Relaxed structures: amorphous Ge19Se58Te23

A learned potential made each cell by melting and quenching, and DFT then relaxed it at 0 K.

A cell of the glass, with its volume free (Ge19Se58Te23), relaxed in r2SCAN+rVV10:
100
Lattice="14.7355 0 0 0 14.7355 0 0 0 14.7355" pbc="T T T"
Se 5.587 10.085 0.347
Te 14.67 12.514 0.38
Se 3.035 2.663 0.477
Ge 9.826 14.16 0.538
Ge 5.625 7.73 0.606
Se 0.251 6.876 0.75
Se 13.062 3.294 1.057
Te 10.993 8.9 1.112
Se 7.672 6.956 1.568
Se 8.903 12.224 1.563
Ge 11.438 4.778 1.901
Se 11.198 0.716 2.049
Se 6.337 3.344 1.978
Se 4.129 6.819 2.248
Ge 2.905 12.655 2.175
Te 11.166 11.334 2.407
Te 4.184 1.994 2.611
Se 1.761 0.041 2.727
Ge 6.126 5.618 2.754
Se 5.186 12.85 2.775
Ge 14.632 6.274 2.991
Se 2.09 10.69 2.981
Se 9.744 3.613 3.115
Se 1.267 4.31 3.243
Se 12.327 6.223 3.566
Se 7.81 14.651 3.844
Te 5.034 10.648 4.229
Te 13.889 10.064 4.29
Te 10.31 14.53 4.256
Se 9.205 5.635 4.417
Te 7.12 2.251 4.724
Te 0.889 7.981 4.673
Se 12.793 2.555 4.848
Se 6.951 5.516 5.014
Se 13.966 13.746 5.043
Ge 1.452 14.55 5.062
Ge 0.277 3.435 5.171
Se 7.345 11.075 5.35
Te 11.449 9.349 5.52
Se 1.7 1.88 6.239
Se 2.982 13.472 6.514
Se 14.691 5.244 6.67
Se 6.916 12.929 6.73
Se 5.156 8.723 6.843
Se 3.665 6.936 6.893
Te 2.441 11.026 7.047
Se 12.44 1.972 7.083
Se 11.448 12.828 7.202
Ge 13.311 14.296 7.234
Te 7.999 1.302 7.281
Se 7.36 7.954 7.47
Te 10.954 6.281 7.707
Se 14.728 10.907 7.668
Te 4.658 3.607 7.789
Se 12.071 8.602 7.882
Se 8.692 3.623 8.161
Ge 13.797 3.875 8.364
Te 5.468 1.071 8.48
Se 5.959 12.339 8.823
Te 1.824 7.786 8.964
Se -0.001 14.471 9.089
Ge 6.659 4.448 9.206
Se 9.369 10.564 9.46
Ge 10.845 12.426 9.457
Se 0.961 3.251 9.555
Se 12.057 4.958 9.564
Te 7.098 6.929 9.728
Ge 14.62 12.147 9.703
Se 9.346 14.133 10.199
Ge 7.88 12.244 10.257
Se 3.058 6.29 10.601
Se 14.476 8.318 10.754
Se 12.595 11.77 10.898
Se 4.988 9.755 11.05
Se 1.671 11.779 11.204
Se 6.593 3.51 11.392
Te 3.623 1.675 11.617
Te 9.201 3.196 11.598
Se 12.486 2.062 11.703
Ge 0.021 2.578 11.652
Se 1.29 0.572 12.052
Ge 3.901 7.909 12.087
Ge 0.765 9.797 12.209
Se 7.29 12.265 12.569
Te 8.412 8.241 12.808
Ge 6.516 10.046 12.864
Se 0.948 4.329 13.009
Se 12.188 5.835 13.057
Te 10.691 9.683 13.213
Se 5.428 6.532 13.287
Te 13.331 0.019 13.496
Se 11.211 13.403 13.467
Se 2.394 8.847 13.641
Se 4.51 1.267 13.935
Se 13.961 10.302 14.01
Te 9.024 2.975 14.292
Ge 13.949 5.018 14.41
Se 7.925 0.64 14.564
Se 2.38 12.928 14.552
Se 10.466 5.899 14.682

A cell of the glass, with its volume free (Ge19Se58Te23), relaxed in r2SCAN+rVV10:
100
Lattice="14.7238 0 0 0 14.7238 0 0 0 14.7238" pbc="T T T"
Se 2.959 2.894 0.037
Se 12.257 7.126 0.099
Se 9.224 5.269 0.282
Te 9.938 1.641 0.444
Se 6.424 14.178 0.396
Se 10.586 13.938 0.516
Ge 2.782 9.275 0.694
Se 3.11 12.695 0.926
Te 0.07 14.673 1.046
Se 0.469 9.397 1.165
Se 0.48 5.51 1.254
Se 5.991 6.384 1.35
Te 7.334 1.544 1.497
Ge 13.003 5.925 2.045
Te 2.165 2.227 2.35
Ge 8.117 5.994 2.302
Se 11.567 4.099 2.591
Se 4.085 9.408 2.682
Ge 11.588 13.688 2.676
Se 12.05 11.402 2.808
Ge 3.98 11.743 2.916
Se 4.22 0.799 2.97
Se 8.845 8.088 3.138
Se 13.482 0.324 3.238
Se 6.208 12.478 3.447
Se 12.937 7.72 3.59
Se 3.949 5.38 3.815
Se 7.9 4.226 3.879
Se 9.82 14.389 4.093
Se 2.392 12.379 4.583
Ge 3.355 14.52 4.977
Te 11.359 4.255 5.135
Ge 5.977 5.015 5.063
Se 0.366 4.629 5.168
Te 10.213 7.46 5.199
Ge 14.192 6.82 5.409
Te 11.336 11.204 5.432
Se 1.516 8.008 5.501
Ge 2.438 5.79 5.628
Se 1.771 1.364 5.739
Se 6.266 7.213 5.838
Ge 6.013 12.364 5.801
Se 12.586 2.121 5.898
Se 13.741 10.37 5.891
Ge 10.764 0.564 6.088
Se 5.432 3.049 6.291
Se 8.645 1.638 6.372
Se 5.019 14.354 6.632
Se 5.002 10.431 6.761
Te 0.187 14.486 6.944
Se 8.098 12.27 6.953
Se 8.25 7.228 7.053
Se 12.617 6.844 7.224
Se 11.556 13.622 7.589
Se 3.278 5.412 7.827
Ge 12.849 9.207 7.771
Se 10.878 10.303 8.175
Ge 6.632 11.052 8.395
Ge 6.321 2.988 8.506
Se 7.974 1.28 8.612
Te 1.041 6.008 8.854
Te 14.631 3.512 8.961
Te 10.506 4.46 9.103
Te 11.759 0.905 9.404
Te 1.455 14.68 9.393
Se 6.77 5.053 9.608
Se 14.384 9.177 9.576
Te 10.283 7.059 9.872
Se 7.477 9.397 9.861
Se 4.659 2.131 9.997
Se 5.625 12.478 10.036
Se 1.41 12.285 10.138
Se 13.825 11.966 10.725
Te 13 7.466 11.06
Te 10.42 13.819 11.057
Ge 5.358 4.047 11.238
Te 3.562 9.275 11.213
Ge 5.905 10.487 11.314
Se 0.006 3.001 11.456
Te 10.624 3.263 11.604
Se 3.34 5.174 11.717
Se 8.715 0.43 12.141
Te 13.58 14.02 12.34
Se 6.692 7.142 12.396
Se 0.694 7.294 12.433
Ge 4.311 7.183 12.522
Te 12.916 4.437 12.594
Te 5.45 0.078 12.841
Se 12.284 10.403 13.1
Te 2.796 0.842 13.232
Se 8.787 11.57 13.19
Se 6.434 3.368 13.265
Se 6.562 10.95 13.584
Se 3.375 11.051 13.924
Ge 7.02 5.509 14.116
Te 10.216 9.667 14.203
Se 13.711 12.412 14.323
Se 13.685 1.682 14.432
Ge 14.643 7.439 14.628
Se 3.277 7.067 14.677

A cell of the glass, with its volume free (Ge19Se58Te23), relaxed in r2SCAN+rVV10:
100
Lattice="14.7879 0 0 0 14.7879 0 0 0 14.7879" pbc="T T T"
Se 0.669 2.004 0.43
Se 5.805 13.016 0.598
Se 3.799 3.389 0.788
Te 6.229 4.245 0.772
Se 9.368 2.88 0.91
Se 9.62 13.777 0.881
Ge 12.875 7.368 1.124
Se 2.456 9.203 1.267
Se 1.816 11.467 1.401
Te 11.8 2.481 1.556
Se 14.211 5.508 1.828
Te 10.363 6.888 1.772
Ge 7.759 12.767 1.962
Se 8.409 10.467 2.076
Se 13.465 9.327 2.338
Se 4.349 0.657 2.875
Ge 0.829 8.615 2.965
Se 10.461 11.152 3.115
Se 4.191 6.045 3.247
Te 5.675 8.136 3.249
Se 10.961 0.831 3.551
Se 0.749 6.374 3.637
Ge 2.385 11.687 3.723
Se 4.762 11.586 3.886
Te 13.285 14.605 4
Se 7.718 13.815 4.127
Te 5.867 4.371 4.187
Se 10.972 6.429 4.192
Se 7.732 7.11 4.194
Te 11.051 3.744 4.319
Ge 5.357 13.864 4.392
Te 3.751 2.533 4.484
Se 0.154 3.041 4.874
Se 1.489 9.821 4.898
Te 1.558 13.843 4.914
Se 10.703 9.755 4.951
Te 7.096 10.594 5.85
Se 13.817 1.256 6.019
Se 7.724 1.897 6.403
Se 4.677 14.302 6.644
Se 13.467 6.204 6.739
Se 9.527 10.749 6.725
Ge 0.307 4.463 6.791
Se 2.523 5.413 6.759
Te 6.897 6.398 6.785
Se 10.829 14.444 6.75
Se 10.961 3.81 7.017
Se 1.612 12.575 7.185
Ge 9.905 1.771 7.414
Te 5.77 8.911 7.473
Ge 6.607 0.329 7.786
Te 2.034 7.691 7.856
Te 14.024 12.35 7.982
Te 2.139 1.674 8.113
Se 7.643 13.098 8.491
Te 4.266 3.338 8.685
Se 0.156 3.138 8.759
Ge 9.857 13.855 8.839
Se 10.006 7.723 8.913
Ge 13.391 6.679 9.072
Se 12.116 8.681 9.283
Se 6.806 6.187 9.516
Se 13.936 14.281 9.63
Se 9.911 1.263 9.775
Se 10.898 11.96 9.831
Te 8.375 4.268 9.884
Se 4.111 12.177 9.857
Te 5.755 1.388 9.971
Se 0.815 6.946 9.956
Te 2.368 10.374 10.309
Se 12.369 5.103 10.548
Ge 10.17 6.059 10.622
Se 7.74 9.734 10.699
Se 4.095 8.584 10.936
Se 13.796 10.773 11.329
Ge 13.929 13.108 11.74
Se 14.079 2.021 11.912
Ge 5.734 9.983 11.985
Se 8.307 13.414 12.009
Se 4.91 12.23 12.067
Ge 10.477 12.47 12.14
Se 3.172 1.717 12.236
Se 4.793 5.289 12.251
Ge 8.711 8.992 12.728
Se 9.547 6.744 12.842
Te 6.791 3.776 12.884
Se 1.155 13.442 12.97
Se 12.098 13.977 13.009
Ge 1.091 1.014 13.076
Se 1.26 5.227 13.139
Ge 3.209 3.874 13.288
Te 0.177 9.63 13.347
Se 9.419 2.091 13.457
Te 10.739 10.342 13.543
Se 13.45 7.61 13.556
Ge 14.435 3.585 13.707
Ge 8.391 14.774 13.924
Te 6.556 9.013 14.245
Se 12.41 4.518 14.349
Se 6.179 0.433 14.619

A cell of the glass, with its volume free (Ge19Se58Te23), relaxed in r2SCAN+rVV10:
100
Lattice="14.7629 0 0 0 14.7629 0 0 0 14.7629" pbc="T T T"
Se 8.775 1.417 0.006
Te 1.808 6.481 0.269
Ge 9.974 3.446 0.439
Se 12.687 7.019 0.713
Te 1.337 0.53 0.945
Te 9.039 10.768 0.897
Se 2.709 11.161 0.925
Se 3.924 0.264 1.007
Ge 7.03 5.033 0.961
Te 12.612 1.354 1.355
Se 6.159 7.071 1.711
Se 11.473 11.437 1.689
Se 4.644 10.468 2.09
Se 13.818 8.45 2.312
Te 0.386 3.767 2.378
Te 7.727 12.524 2.619
Se 7.447 3.568 2.805
Se 9.824 3.808 2.819
Te 4.004 6.139 2.896
Te 14.386 12.486 3.025
Se 12.744 3.113 3.199
Se 1.416 1.529 3.314
Se 10.419 13.807 3.417
Se 12.906 14.358 3.892
Te 10.858 8.154 4.024
Se 1.178 5.339 4.164
Te 13.435 6.752 4.201
Te 7.722 10.324 4.299
Te 4.839 14.673 4.403
Se 2.459 13.895 4.508
Se 4.654 3.121 4.793
Te 9.625 0.866 5.012
Te 2.813 11.11 5.03
Te 14.057 10.587 5.076
Se 11.522 10.369 5.257
Te 4.831 5.7 5.467
Se 9.247 7.204 5.793
Se 3.701 8.666 5.964
Se 12.032 4.718 6.249
Se 6.786 11.439 6.391
Te 0.167 2.234 6.616
Te 9.546 13.449 6.749
Se 5.485 0.056 6.86
Ge 4.977 2.378 7.007
Ge 5.282 9.823 7.258
Se 12.823 1.089 7.447
Se 0.671 6.317 7.439
Ge 10.758 6.327 7.421
Ge 14.027 4.452 7.584
Ge 2.288 11.547 7.556
Se 1.164 13.632 7.682
Se 6.945 3.539 7.815
Se 6.554 8.137 8.398
Se 3.245 2.951 8.469
Se 11.874 7.954 8.757
Se 0.785 10.097 8.768
Se 4.283 11.354 8.829
Se 9.822 10.78 8.889
Se 8.349 14.416 8.853
Se 9.532 5.247 9.138
Ge 13.206 1.74 9.699
Se 2.453 8.616 9.683
Ge 7.963 9.504 9.716
Se 12.764 12.619 9.762
Se 13.41 4.118 9.865
Ge 0.262 13.456 9.891
Te 1.014 6.591 10.02
Ge 6.278 3.401 10.082
Ge 8.714 12.485 10.142
Te 4.471 1.553 10.407
Ge 10.493 6.969 10.446
Se 0.417 0.914 10.727
Se 5.363 5.553 10.665
Se 6.815 11.221 10.867
Se 11.283 1.315 10.984
Se 8.253 3.245 11.403
Te 1.705 11.927 11.39
Se 8.732 8.125 11.504
Ge 11.77 13.84 11.538
Se 9.679 13.004 12.243
Se 11.795 6.149 12.256
Se 6.135 0.256 12.369
Se 2.379 3.406 12.532
Ge 4.244 4.923 12.621
Se 14.591 9.027 12.551
Se 2.369 13.947 12.883
Se 11.083 10.027 12.972
Te 0.474 5.01 13.145
Ge 7.2 2.104 13.173
Se 3.652 7.082 13.388
Ge 12.534 8.138 13.37
Se 13.019 13.704 13.56
Se 5.987 12.449 13.981
Ge 12.46 11.473 14.292
Se 12.152 3.261 14.357
Se 5.472 3.601 14.391
Se 8.933 5.439 14.393
Se 14.589 10.376 14.503
Ge 3.76 13.013 14.566
Te 5.968 9.962 14.732

A cell of the glass, with its volume free (Ge19Se58Te23), relaxed in r2SCAN+rVV10:
100
Lattice="14.8989 0 0 0 14.8989 0 0 0 14.8989" pbc="T T T"
Se 5.814 8.401 0.151
Te 7.954 12.297 0.289
Se 2.957 13.972 0.323
Ge 2.335 9.314 0.41
Se 10.413 11.486 0.394
Te 4.62 10.553 0.81
Se 3.725 5.76 0.972
Se 13.924 13.262 1.024
Ge 14.086 1.816 1.084
Se 13.48 4.137 1.081
Se 12.999 8.841 1.096
Se 9.194 7.829 1.178
Te 8.867 14.71 1.375
Se 12.475 0.163 1.676
Ge 1.15 13.981 1.935
Se 6.629 0.794 2.031
Se 9.676 3.124 2.129
Te 5.846 6.765 2.113
Se 3.178 3.893 2.289
Te 1.52 7.786 2.369
Ge 11.187 8.118 2.436
Se 0.935 1.338 2.659
Ge 11.76 4.152 2.712
Te 14.401 9.474 3.157
Se 1.982 12.524 3.641
Se 11.524 6.221 3.87
Se 10.789 9.988 3.882
Te 7.328 9.656 4.101
Ge 6.777 0.393 4.397
Se 12.247 2.61 4.441
Te 9.915 13.712 4.418
Te 3.077 4.775 4.693
Te 4.699 9.146 4.714
Se 7.493 13.037 4.683
Se 5.664 4.877 4.934
Se 0.057 5.516 4.921
Se 13.531 14.017 5.154
Se 4.666 1.069 5.281
Te 8.431 7.357 5.258
Se 8.24 1.921 5.483
Te 1.1 13.75 5.679
Ge 13.509 3.929 5.939
Ge 6.094 2.823 6.037
Se 1.676 8.665 6.346
Te 11.076 9.149 6.292
Se 4.346 11.057 6.377
Se 13.324 10.364 6.703
Ge 12.64 12.633 6.9
Se 14.71 2.182 7.036
Se 10.345 13.141 6.983
Te 0.994 6.307 7.297
Se 6.97 7.053 7.296
Se 12.076 5.008 7.499
Se 5.979 3.162 8.434
Se 6.527 13.68 8.444
Ge 2.424 9.249 8.524
Se 4.637 10.084 8.522
Se 2.889 13.499 8.743
Te 3.697 2.113 8.773
Se 13.649 13.665 8.818
Te 7.914 8.769 8.943
Se 0.363 3.442 8.963
Te 4.17 5.718 9.18
Ge 12.92 3.825 9.378
Se 11.756 8.363 9.412
Se 0.746 10.598 9.5
Ge 4.73 14.768 9.574
Se 11.902 1.697 9.726
Te 8.471 14.714 9.714
Se 2.204 7.278 9.87
Se 9.736 7.253 9.908
Se 12.121 13.14 10.514
Se 8.705 3.465 10.59
Ge 2.132 12.206 10.556
Te 9.178 11.181 11.239
Ge 11.437 9.838 11.285
Ge 10.868 2.959 11.444
Se 12.246 4.911 11.374
Se 4.801 5.316 11.614
Se 13.109 11.427 11.798
Se 0.797 13.602 11.942
Te 5.399 0.538 11.992
Te 1.433 4.473 12.043
Se 7.567 14.077 12.011
Se 6.766 6.562 12.095
Se 3.702 11.487 12.214
Ge 8.08 4.667 12.53
Se 7.928 9.704 12.942
Se 11.493 8.342 13.12
Se 2.438 8.194 13.193
Se 10.901 1.67 13.447
Te 0.463 6.598 13.456
Ge 2.038 12.48 13.619
Se 14.71 1.336 13.741
Te 2.113 2.374 13.669
Se 10.038 5.329 13.732
Se 7.222 3.134 14.156
Ge 9.791 9.374 14.397
Ge 9.55 3.214 14.672
Se 0.633 10.987 14.848

A cell of the glass, with its volume free (Ge19Se58Te23), relaxed in r2SCAN+rVV10:
100
Lattice="14.7629 0 0 0 14.7629 0 0 0 14.7629" pbc="T T T"
Se 3.025 2.129 0.142
Te 6.306 3.075 0.052
Se 1.312 5.888 0.176
Se 1.068 9.704 0.297
Se 9.924 2.992 0.351
Se 10.18 11.034 0.431
Te 12.187 5.964 0.458
Se 13.972 2.431 0.555
Se 4.147 8.08 0.778
Se 7.267 14.374 1.011
Te 3.752 12.49 1.078
Ge 14.307 4.684 1.188
Se 6.434 7.842 1.284
Te 13.332 12.598 1.587
Se 12.904 8.077 1.723
Te 0.738 14.201 2.046
Ge 1.157 10.061 2.648
Se 14.361 1.614 2.789
Se 6.917 11.358 2.805
Se 4.382 0.56 2.944
Te 11.373 1.801 3.1
Se 3.107 11.316 3.264
Te 8.55 2.201 3.42
Se 13.779 10.876 3.405
Te 8.031 13.731 3.365
Se 10.36 5.524 3.537
Te 3.035 2.584 3.639
Se 14.392 4.807 3.571
Ge 14.042 7.159 3.618
Te 4.983 4.52 3.737
Te 6.456 7.627 3.826
Se 10.137 9.58 3.782
Se 1.469 8.059 3.884
Ge 7.817 9.803 4.296
Ge 10.65 7.517 4.82
Te 4.987 14.031 5.141
Se 11.92 13.047 5.356
Se 12.892 7.738 5.606
Ge 11.85 1.715 5.65
Ge 9.863 4.719 5.725
Se 8.297 2.896 5.862
Se 14.181 1.291 6.003
Te 3.749 9.78 6.22
Se 1.087 12.487 6.17
Te 5.52 4.492 6.44
Ge 13.878 13.736 6.546
Se 10.57 14.617 6.489
Se 7.958 10.408 6.611
Te 2.775 14.437 6.605
Se 9.297 6.837 6.695
Se 11.726 3.764 6.857
Se 3.214 5.365 7.172
Ge 5.863 9.972 7.696
Se 2.432 9.064 8.296
Te 6.34 1.184 8.622
Se 6.071 7.759 8.602
Ge 3.774 7.115 8.668
Se 11.78 9.806 8.669
Se 13.13 13.512 8.786
Se 8.936 12.964 8.889
Se 0.319 5.114 9.133
Te 13.143 7.715 9.131
Se 1.454 1.353 9.321
Se 8.548 4.028 9.282
Se 5.448 11.622 9.4
Te 10.244 5.822 9.786
Se 1.962 12.468 9.793
Te 8.767 0.509 9.888
Se 12.557 2.146 9.973
Se 6.449 4.926 10.046
Ge 0.284 14.121 9.99
Ge 14.742 2.987 10.227
Se 8.381 9.415 10.412
Ge 7.613 11.652 10.395
Te 5.11 2.744 10.459
Se 0.22 8.822 10.546
Ge 10.679 9.899 10.766
Se 3.606 6.367 10.968
Ge 1.325 5.68 11.23
Se 11.313 12.046 11.548
Se 11.322 5.217 12.087
Ge 2.516 12.432 12.091
Te 11.436 2.69 12.207
Se 14.256 14.373 12.226
Se 3.633 10.34 12.317
Se 0.716 3.659 12.387
Se 0.269 7.434 12.443
Se 11.518 8.411 12.463
Se 2.817 1.254 12.653
Se 7.481 12.454 12.659
Se 4.19 14.054 12.72
Se 7.151 1.594 12.839
Ge 9.784 12.395 13.29
Se 0.442 12.452 13.258
Se 10.785 14.481 13.952
Te 9.609 8.822 14.083
Ge 8.806 0.901 14.443
Te 3.647 4.598 14.653
Se 8.291 4.662 14.675
Ge 3.38 10.198 14.668
